Relaxed surfaces of LiVGe2O6 (C2/c)

Miller indices refer to the conventional cell with roughly a = 9.9 Å, b = 8.8 Å, c = 5.5 Å, beta = 109.5°. A slab's termination, or an adsorbate's site, needn't be the most stable one. Unless it was free, the lattice is the bulk crystal's, which may come from another functional.

A (110) slab with H2O added as an adsorbate (8 Ge, 2 H, 4 Li, 25 O and 4 V atoms), relaxed in r2SCAN+U with the first 10 atoms held:
43
Lattice="5.5376 0 0 1.7506 6.4232 0 0 0 27.1983" pbc="T T F"
O 0.229 0.431 5.97
O 6.318 3.429 6.19
V 6.837 5.215 6.721
Ge 5.989 1.88 6.885
O 5.185 5.8 7.541
O 4.432 2.155 7.774
Li 4.165 4.187 8.054
O 1.65 1.616 8.191
O 2.373 5.085 8.248
Ge 3.267 0.923 8.314
O 3.749 3.925 10.009
Ge 2.218 4.8 9.956
O 3.307 0.742 10.052
O 6.461 3.633 10.212
Li 1.496 1.504 10.447
O 2.173 6.21 11.004
Ge 5.011 3.775 11.211
V 4.127 0.538 11.758
O 4.919 2.289 12.043
O 5.008 5.198 12.219
O 2.247 1.243 12.473
O 2.324 4.153 12.688
V 3.132 5.895 12.94
Ge 2.265 2.651 13.498
O 5.086 0.215 13.686
Li 5.758 4.926 14.271
O 0.829 2.766 14.529
O 3.969 5.755 14.649
Ge 5.051 1.615 14.744
O 3.547 2.534 14.679
O 4.839 1.292 16.441
Ge 3.955 5.528 16.382
O 5.553 4.757 16.507
Li 3.03 2.184 16.625
O 2.8 4.262 16.855
O 1.981 0.592 17.236
Ge 1.26 4.503 17.759
V 5.776 1.232 18.056
O 1.113 2.934 18.468
O 6.948 5.928 18.721
H 3.243 2.454 19.059
H 3.528 0.938 19.153
O 3.96 1.805 19.159

A (110) slab with H2O added as an adsorbate (8 Ge, 2 H, 4 Li, 25 O and 4 V atoms), relaxed in r2SCAN+U with the first 10 atoms held:
43
Lattice="5.5376 0 0 1.7506 6.4232 0 0 0 27.1983" pbc="T T F"
O 0.229 0.431 5.97
O 6.318 3.429 6.19
V 6.837 5.215 6.721
Ge 5.989 1.88 6.885
O 5.185 5.8 7.541
O 4.432 2.155 7.774
Li 4.165 4.187 8.054
O 1.65 1.616 8.191
O 2.373 5.085 8.248
Ge 3.267 0.923 8.314
O 3.309 0.731 10.049
O 3.754 3.927 10.012
Ge 2.222 4.798 9.955
O 6.469 3.632 10.23
Li 1.503 1.505 10.464
O 2.184 6.2 11.01
Ge 5.007 3.769 11.22
V 4.135 0.532 11.76
O 4.922 2.275 12.034
O 5.014 5.183 12.243
O 2.26 1.236 12.47
O 2.373 4.134 12.714
V 3.127 5.894 12.937
Ge 2.299 2.63 13.519
O 5.087 0.194 13.657
Li 5.746 4.942 14.253
O 0.847 2.736 14.521
O 3.574 2.47 14.705
O 3.925 5.841 14.691
Ge 5.094 1.558 14.767
O 4.927 1.131 16.423
Ge 3.949 5.516 16.398
O 5.527 4.72 16.453
Li 3.174 2.184 16.616
O 2.795 4.236 16.846
O 2.072 0.529 17.398
Ge 1.227 4.474 17.707
V 0.336 1.152 18.142
O 0.998 2.932 18.45
H 3.256 1.148 18.642
O 7.012 5.847 18.703
O 3.966 1.729 18.998
H 3.584 2.597 19.169

A (110) slab with H2O added as an adsorbate (8 Ge, 2 H, 4 Li, 25 O and 4 V atoms), relaxed in r2SCAN+U with the first 10 atoms held:
43
Lattice="5.5376 0 0 1.7506 6.4232 0 0 0 27.1983" pbc="T T F"
O 0.229 0.431 5.97
O 6.318 3.429 6.19
V 6.837 5.215 6.721
Ge 5.989 1.88 6.885
O 5.185 5.8 7.541
O 4.432 2.155 7.774
Li 4.165 4.187 8.054
O 1.65 1.616 8.191
O 2.373 5.085 8.248
Ge 3.267 0.923 8.314
O 3.313 0.743 10.05
O 3.758 3.939 10.012
Ge 2.222 4.803 9.958
O 6.469 3.636 10.229
Li 1.492 1.495 10.458
O 2.184 6.214 11.002
Ge 5.009 3.779 11.222
V 4.141 0.539 11.749
O 4.931 2.286 12.047
O 5.02 5.196 12.242
O 2.265 1.247 12.468
O 2.369 4.155 12.673
V 3.146 5.903 12.957
Ge 2.285 2.66 13.491
O 5.099 0.216 13.673
Li 5.771 4.956 14.271
O 0.828 2.796 14.489
Ge 5.075 1.622 14.721
O 3.544 2.497 14.693
O 3.961 5.775 14.681
O 4.921 1.262 16.409
Ge 3.983 5.538 16.415
O 5.576 4.767 16.513
Li 3.103 2.222 16.653
O 2.824 4.269 16.875
O 2.056 0.594 17.309
Ge 1.277 4.507 17.775
V 5.788 1.225 18.06
O 1.071 2.946 18.487
H 3.199 1.184 18.653
O 7 5.922 18.737
O 3.897 1.811 18.936
H 3.459 2.638 19.165

A (110) slab with NH3 added as an adsorbate (8 Ge, 3 H, 4 Li, 1 N, 24 O and 4 V atoms), relaxed in r2SCAN+U with the first 10 atoms held:
44
Lattice="5.5376 0 0 1.7506 6.4232 0 0 0 27.1983" pbc="T T F"
O 0.229 0.431 5.97
O 6.318 3.429 6.19
V 6.837 5.215 6.721
Ge 5.989 1.88 6.885
O 5.185 5.8 7.541
O 4.432 2.155 7.774
Li 4.165 4.187 8.054
O 1.65 1.616 8.191
O 2.373 5.085 8.248
Ge 3.267 0.923 8.314
Ge 2.208 4.784 9.95
O 3.723 3.883 10.011
O 3.3 0.729 10.052
O 6.456 3.613 10.207
Li 1.506 1.482 10.496
O 2.173 6.169 11.022
Ge 4.997 3.739 11.196
V 4.127 0.518 11.761
O 4.925 2.258 12.032
O 4.997 5.161 12.2
O 2.244 1.214 12.515
O 2.28 4.117 12.798
V 3.141 5.85 12.964
O 5.082 0.167 13.639
Ge 2.226 2.598 13.589
Li 5.788 4.874 14.078
O 0.754 2.687 14.576
O 4.071 5.71 14.65
Ge 4.995 1.507 14.767
O 3.509 2.45 14.761
O 4.779 0.935 16.385
Ge 3.783 5.537 16.369
O 2.385 4.449 16.515
Li 3.124 1.995 16.829
O 5.092 4.47 16.928
O 1.852 0.591 17.239
Ge 6.646 4.614 17.716
V 5.627 1.232 18.075
O 1.239 2.973 18.494
H 2.23 2.732 18.627
N 3.887 2.183 18.824
O 6.897 5.93 18.787
H 4.177 2.967 19.406
H 3.551 1.476 19.475

A (110) slab with NH3 added as an adsorbate (8 Ge, 3 H, 4 Li, 1 N, 24 O and 4 V atoms), relaxed in r2SCAN+U with the first 10 atoms held:
44
Lattice="5.5376 0 0 1.7506 6.4232 0 0 0 27.1983" pbc="T T F"
O 0.229 0.431 5.97
O 6.318 3.429 6.19
V 6.837 5.215 6.721
Ge 5.989 1.88 6.885
O 5.185 5.8 7.541
O 4.432 2.155 7.774
Li 4.165 4.187 8.054
O 1.65 1.616 8.191
O 2.373 5.085 8.248
Ge 3.267 0.923 8.314
O 3.738 3.915 10.013
Ge 2.211 4.795 9.955
O 3.307 0.741 10.05
O 6.453 3.628 10.207
Li 1.485 1.49 10.444
O 2.171 6.201 11.004
Ge 5.002 3.765 11.211
V 4.129 0.531 11.754
O 4.933 2.275 12.04
O 5.001 5.187 12.222
O 2.248 1.232 12.466
O 2.303 4.15 12.681
V 3.129 5.886 12.951
Ge 2.253 2.646 13.487
O 5.086 0.209 13.696
Li 5.77 4.928 14.251
O 0.82 2.757 14.526
O 3.98 5.716 14.648
O 3.533 2.516 14.665
Ge 5.042 1.61 14.752
O 4.808 1.303 16.45
Ge 3.965 5.538 16.389
Li 2.995 2.199 16.585
O 5.562 4.778 16.554
O 2.806 4.269 16.855
O 1.967 0.624 17.187
Ge 1.286 4.512 17.785
V 5.762 1.235 18.051
O 1.114 2.937 18.494
O 7.033 5.912 18.778
H 3.159 2.297 18.969
N 4.035 1.898 19.313
H 3.787 1.018 19.755
H 4.372 2.532 20.03

A (110) slab (8 Ge, 4 Li, 24 O and 4 V atoms), relaxed in r2SCAN+U with the first 10 atoms held:
40
Lattice="5.5376 0 0 1.7506 6.4232 0 0 0 27.1983" pbc="T T F"
O 0.229 0.431 5.97
O 6.318 3.429 6.19
V 6.837 5.215 6.721
Ge 5.989 1.88 6.885
O 5.185 5.8 7.541
O 4.432 2.155 7.774
Li 4.165 4.187 8.054
O 1.65 1.616 8.191
O 2.373 5.085 8.248
Ge 3.267 0.923 8.314
O 3.744 3.922 10.01
Ge 2.214 4.794 9.956
O 3.31 0.742 10.051
O 6.456 3.629 10.209
Li 1.484 1.486 10.452
O 2.175 6.204 11.002
Ge 5.004 3.768 11.211
V 4.133 0.533 11.753
O 4.932 2.277 12.04
O 5.01 5.188 12.224
O 2.258 1.226 12.477
O 2.332 4.139 12.664
V 3.134 5.882 12.948
Ge 2.265 2.646 13.491
O 5.092 0.211 13.698
Li 5.788 4.929 14.243
O 0.813 2.783 14.494
O 3.961 5.671 14.648
Ge 5.054 1.619 14.748
O 3.525 2.493 14.693
Ge 4.006 5.489 16.384
O 4.896 1.326 16.455
O 5.625 4.801 16.505
Li 3.103 2.229 16.652
O 2.842 4.258 16.928
O 2.084 0.613 17.158
Ge 1.283 4.534 17.815
V 0.434 1.198 17.98
O 0.953 2.986 18.507
O 7.042 5.983 18.731
